Relaxed structures: P63/mmc CuS(0001) on Pmn21 Ag3PS4(010)

4 cells of CuS(0001) on 1 of Ag3PS4(010), with [1-100] along [001]; the film is strained by +0.6% and −0.2% in the plane and +0.0% along its normal. The learned potential PET-MAD placed the film on the substrate, for up to three pairs of terminations. DFT then relaxed up to 6 Å on each side of the interface, with the rest of the substrate held and the rest of the film rigid, and the same atoms of each slab alone.

The interface (24 Ag, 24 Cu, 8 P and 56 S atoms), relaxed in r2SCAN+rVV10:
112
Lattice="6.4887 0 0 0 7.5571 0 0 0 56" pbc="T T F"
S 6.057 2.116 7.338
S 6.057 5.45 7.346
Ag 3.854 1.743 8.317
Ag 3.85 5.804 8.328
P 0.174 3.782 8.381
S 2.227 3.775 8.381
Ag 6.319 0.006 8.8
S 2.489 0 9.39
S 5.776 3.778 10.275
Ag 3.12 3.776 10.776
P 3.419 0 11.236
S 5.467 7.554 11.214
Ag 0.328 2.185 11.887
Ag 0.328 5.371 11.888
S 2.776 1.675 12.245
S 2.776 5.882 12.245
S 6.021 2.103 14.373
S 6.021 5.454 14.373
Ag 3.581 1.687 14.692
Ag 3.581 5.87 14.692
P 0.167 3.778 15.398
S 2.207 3.778 15.415
Ag 6.468 0 15.734
S 2.545 0 16.213
S 5.789 3.778 17.26
Ag 3.223 3.778 17.739
P 3.411 0 18.075
S 5.451 0 18.058
Ag 0.337 2.092 18.782
Ag 0.337 5.465 18.782
S 2.776 1.675 19.1
S 2.776 5.882 19.1
S 6.021 2.103 21.228
S 6.021 5.454 21.228
Ag 3.581 1.687 21.546
Ag 3.581 5.87 21.546
P 0.167 3.778 22.253
S 2.207 3.778 22.27
Ag 6.468 0 22.588
S 2.545 0 23.068
S 5.789 3.778 24.115
Ag 3.223 3.778 24.594
P 3.411 0 24.93
S 5.451 0 24.912
Ag 0.337 2.092 25.636
Ag 0.337 5.465 25.636
S 2.776 1.675 25.954
S 2.776 5.882 25.954
S 6.021 2.103 28.083
S 6.021 5.454 28.083
Ag 3.606 1.652 28.397
Ag 3.605 5.902 28.397
S 2.219 3.777 28.99
P 0.183 3.778 29.125
Ag 6.32 0 29.43
S 2.419 7.556 29.811
S 5.933 3.778 31.056
Ag 3.42 3.776 31.203
P 3.237 7.556 31.691
S 5.298 7.555 31.738
S 2.596 1.756 32.594
S 2.597 5.798 32.593
Ag 0.078 1.937 32.828
Ag 0.079 5.617 32.831
Cu 3.126 1.857 34.782
Cu 3.126 5.692 34.781
Cu 6.431 3.773 34.999
Cu 6.444 7.552 35.036
S 5.3 1.882 35.268
S 5.3 5.665 35.268
S 2.139 3.774 35.425
S 2.121 7.553 35.542
S 5.381 1.897 37.48
S 2.136 3.78 37.55
S 5.381 5.664 37.481
S 2.127 0.002 37.638
Cu 4.358 0.003 38.221
Cu 1.028 1.913 38.232
Cu 4.338 3.781 38.219
Cu 1.027 5.65 38.232
S 1.076 1.864 40.536
Cu 3.248 1.864 40.535
Cu 0.004 3.753 40.535
S 4.32 3.754 40.536
S 1.076 5.643 40.536
Cu 3.248 5.643 40.535
Cu 0.004 7.532 40.535
S 4.32 7.532 40.536
Cu 1.084 1.871 42.859
Cu 4.328 3.76 42.859
Cu 1.084 5.649 42.859
Cu 4.328 7.538 42.859
S 5.402 1.87 43.552
S 2.158 3.759 43.552
S 5.402 5.648 43.552
S 2.158 7.537 43.552
S 5.397 1.858 45.65
S 2.152 3.747 45.65
S 5.397 5.637 45.65
S 2.152 7.526 45.65
Cu 3.228 1.859 46.388
Cu 6.473 3.748 46.388
Cu 3.228 5.638 46.388
Cu 6.473 7.527 46.388
Cu 1.049 1.86 48.676
S 3.222 1.86 48.663
Cu 4.293 3.749 48.676
S 6.466 3.749 48.663
Cu 1.049 5.638 48.676
S 3.222 5.638 48.663
Cu 4.293 7.528 48.676
S 6.466 7.528 48.663

The slab of Pmn21 Ag3PS4(010) alone (24 Ag, 8 P and 32 S atoms), relaxed in r2SCAN+rVV10:
64
Lattice="6.4887 0 0 0 7.5571 0 0 0 40.32" pbc="T T F"
S 6.057 2.116 7.334
S 6.057 5.45 7.341
Ag 3.854 1.743 8.313
Ag 3.85 5.804 8.324
P 0.174 3.782 8.377
S 2.227 3.775 8.377
Ag 6.319 0.006 8.796
S 2.489 0 9.386
S 5.776 3.778 10.271
Ag 3.12 3.776 10.772
P 3.419 0 11.232
S 5.467 7.554 11.21
Ag 0.328 2.185 11.883
Ag 0.328 5.371 11.884
S 2.776 1.675 12.241
S 2.776 5.882 12.241
S 6.021 2.103 14.369
S 6.021 5.454 14.369
Ag 3.581 1.687 14.688
Ag 3.581 5.87 14.688
P 0.167 3.778 15.394
S 2.207 3.778 15.411
Ag 6.468 0 15.73
S 2.545 0 16.209
S 5.789 3.778 17.256
Ag 3.223 3.778 17.735
P 3.411 0 18.071
S 5.451 0 18.054
Ag 0.337 2.092 18.777
Ag 0.337 5.465 18.777
S 2.776 1.675 19.096
S 2.776 5.882 19.096
S 6.021 2.103 21.224
S 6.021 5.454 21.224
Ag 3.581 1.687 21.542
Ag 3.581 5.87 21.542
P 0.167 3.778 22.248
S 2.207 3.778 22.266
Ag 6.468 0 22.584
S 2.545 0 23.064
S 5.789 3.778 24.11
Ag 3.223 3.778 24.59
P 3.411 0 24.926
S 5.451 0 24.908
Ag 0.337 2.092 25.632
Ag 0.337 5.465 25.632
S 2.776 1.675 25.95
S 2.776 5.882 25.95
S 6.021 2.103 28.079
S 6.021 5.454 28.079
Ag 3.57 1.607 28.422
Ag 3.568 5.938 28.424
P 0.168 3.778 29.092
S 2.218 3.775 29.114
Ag 6.393 0 29.513
S 2.546 7.554 30.026
S 5.732 3.776 30.939
Ag 3.085 3.778 31.535
P 3.426 7.555 31.921
S 5.488 7.55 31.907
Ag 0.616 2.006 31.997
Ag 0.621 5.537 32.002
S 2.835 1.672 32.962
S 2.836 5.883 32.966

The strained slab of P63/mmc CuS(0001) alone (24 Cu and 24 S atoms), relaxed in r2SCAN+rVV10:
48
Lattice="6.4887 0 0 0 7.5571 0 0 0 26.88" pbc="T T F"
Cu 6.429 0.033 6.678
Cu 3.184 1.922 6.678
Cu 6.429 3.811 6.678
Cu 3.185 5.701 6.678
S 2.121 0.033 6.873
S 5.365 1.923 6.872
S 2.121 3.812 6.872
S 5.365 5.701 6.872
S 2.1 0.053 9.047
S 5.345 1.942 9.047
S 2.101 3.832 9.046
S 5.345 5.721 9.046
Cu 4.281 0.056 9.765
Cu 1.036 1.946 9.765
Cu 4.28 3.835 9.765
Cu 1.035 5.723 9.765
S 1.049 1.866 12.056
Cu 3.221 1.866 12.055
S 4.294 3.756 12.056
Cu 6.466 3.756 12.055
S 1.049 5.645 12.056
Cu 3.221 5.645 12.055
S 4.294 7.534 12.056
Cu 6.466 7.534 12.055
Cu 1.057 1.873 14.379
Cu 4.301 3.762 14.379
Cu 1.057 5.651 14.379
Cu 4.301 7.541 14.379
S 5.375 1.872 15.072
S 2.131 3.761 15.072
S 5.375 5.65 15.072
S 2.131 7.54 15.072
S 5.37 1.86 17.169
S 2.126 3.75 17.169
S 5.37 5.639 17.169
S 2.126 7.528 17.169
Cu 3.202 1.861 17.907
Cu 6.446 3.75 17.907
Cu 3.202 5.64 17.907
Cu 6.446 7.529 17.907
Cu 1.022 1.862 20.196
S 3.195 1.862 20.183
Cu 4.267 3.751 20.196
S 6.439 3.751 20.183
Cu 1.022 5.641 20.196
S 3.195 5.641 20.183
Cu 4.267 7.53 20.196
S 6.439 7.53 20.183

The interface (24 Ag, 24 Cu, 8 P and 56 S atoms), relaxed in r2SCAN+rVV10:
112
Lattice="6.4887 0 0 0 7.5571 0 0 0 56" pbc="T T F"
S 6.057 2.116 7.253
S 6.057 5.45 7.26
Ag 3.854 1.743 8.232
Ag 3.85 5.804 8.243
P 0.174 3.782 8.296
S 2.227 3.775 8.296
Ag 6.319 0.006 8.715
S 2.489 0 9.305
S 5.776 3.778 10.19
Ag 3.12 3.776 10.691
S 5.467 7.554 11.129
P 3.419 0 11.151
Ag 0.328 2.185 11.802
Ag 0.328 5.371 11.803
S 2.776 1.675 12.16
S 2.776 5.882 12.16
S 6.021 2.103 14.288
S 6.021 5.454 14.288
Ag 3.581 1.687 14.606
Ag 3.581 5.87 14.606
P 0.167 3.778 15.313
S 2.207 3.778 15.33
Ag 6.468 0 15.649
S 2.545 0 16.128
S 5.789 3.778 17.175
Ag 3.223 3.778 17.654
P 3.411 0 17.99
S 5.451 0 17.973
Ag 0.337 2.092 18.696
Ag 0.337 5.465 18.696
S 2.776 1.675 19.015
S 2.776 5.882 19.015
S 6.021 2.103 21.143
S 6.021 5.454 21.143
Ag 3.581 1.687 21.461
Ag 3.581 5.87 21.461
P 0.167 3.778 22.167
S 2.207 3.778 22.185
Ag 6.468 0 22.503
S 2.545 0 22.983
S 5.789 3.778 24.029
Ag 3.223 3.778 24.509
P 3.411 0 24.845
S 5.451 0 24.827
Ag 0.337 2.092 25.551
Ag 0.337 5.465 25.551
S 2.776 1.675 25.869
S 2.776 5.882 25.869
S 6.021 2.103 27.998
S 6.021 5.454 27.998
Ag 3.603 1.645 28.312
Ag 3.603 5.911 28.312
S 2.22 3.778 28.912
P 0.18 3.778 29.047
Ag 6.3 0 29.332
S 2.396 7.556 29.719
S 5.94 3.778 30.98
Ag 3.416 3.774 31.133
P 3.233 7.555 31.59
S 5.282 7.554 31.629
S 2.58 1.747 32.497
S 2.581 5.804 32.495
Ag 0.042 1.942 32.799
Ag 0.043 5.612 32.802
Cu 3.289 1.856 34.706
Cu 3.288 5.694 34.704
Cu 0.119 0 35.134
Cu 0.122 3.778 35.061
S 5.474 1.893 35.218
S 5.474 5.663 35.219
S 2.305 3.776 35.325
S 2.28 7.554 35.43
Cu 5.626 1.895 37.532
Cu 5.626 5.66 37.533
Cu 2.372 3.778 37.561
Cu 2.376 7.556 37.631
S 1.307 1.893 38.272
S 4.548 3.778 38.258
S 1.307 5.663 38.272
S 4.561 7.556 38.262
S 1.306 1.886 40.369
S 4.55 3.776 40.369
S 1.306 5.665 40.369
S 4.55 7.554 40.369
Cu 3.476 1.887 41.062
Cu 0.232 3.776 41.062
Cu 3.476 5.666 41.062
Cu 0.232 7.555 41.062
S 0.225 0.003 43.386
Cu 2.397 0.003 43.387
S 3.469 1.892 43.386
Cu 5.641 1.892 43.387
S 0.225 3.781 43.386
Cu 2.397 3.781 43.387
S 3.469 5.67 43.386
Cu 5.641 5.671 43.387
Cu 3.495 1.881 45.694
Cu 0.25 3.771 45.694
Cu 3.495 5.66 45.694
Cu 0.25 7.549 45.694
S 1.322 1.882 46.379
S 4.566 3.772 46.379
S 1.322 5.661 46.379
S 4.566 7.55 46.379
S 1.316 1.869 48.566
S 4.561 3.758 48.566
S 1.316 5.647 48.566
S 4.561 7.537 48.566
Cu 5.633 1.869 48.759
Cu 2.389 3.758 48.759
Cu 5.633 5.647 48.759
Cu 2.389 7.537 48.759

The strained slab of P63/mmc CuS(0001) alone (24 Cu and 24 S atoms), relaxed in r2SCAN+rVV10:
48
Lattice="6.4887 0 0 0 7.5571 0 0 0 26.88" pbc="T T F"
Cu 0.183 0.005 6.693
S 2.35 0.005 6.681
Cu 3.427 1.894 6.694
S 5.594 1.894 6.681
Cu 0.182 3.783 6.694
S 2.35 3.783 6.681
Cu 3.427 5.673 6.695
S 5.594 5.673 6.681
Cu 2.359 0.004 8.963
Cu 5.603 1.894 8.963
Cu 2.359 3.783 8.963
Cu 5.603 5.672 8.963
S 4.533 0.005 9.711
S 1.289 1.894 9.711
S 4.533 3.784 9.711
S 1.289 5.673 9.711
S 4.539 0.009 11.809
S 1.294 1.898 11.809
S 4.539 3.787 11.809
S 1.294 5.676 11.809
Cu 0.22 0.009 12.501
Cu 3.465 1.899 12.501
Cu 0.22 3.788 12.501
Cu 3.465 5.677 12.501
S 0.213 0.014 14.825
Cu 2.386 0.014 14.826
S 3.458 1.903 14.825
Cu 5.63 1.904 14.826
S 0.213 3.793 14.825
Cu 2.386 3.793 14.826
S 3.458 5.682 14.825
Cu 5.63 5.682 14.826
Cu 0.239 0.004 17.133
Cu 3.483 1.893 17.133
Cu 0.239 3.782 17.133
Cu 3.483 5.671 17.133
S 4.555 0.005 17.819
S 1.311 1.894 17.819
S 4.555 3.783 17.819
S 1.311 5.673 17.819
S 1.305 1.88 20.005
S 4.549 3.77 20.005
S 1.305 5.659 20.005
S 4.549 7.548 20.005
Cu 5.622 1.881 20.198
Cu 2.377 3.77 20.198
Cu 5.622 5.659 20.198
Cu 2.377 7.548 20.198
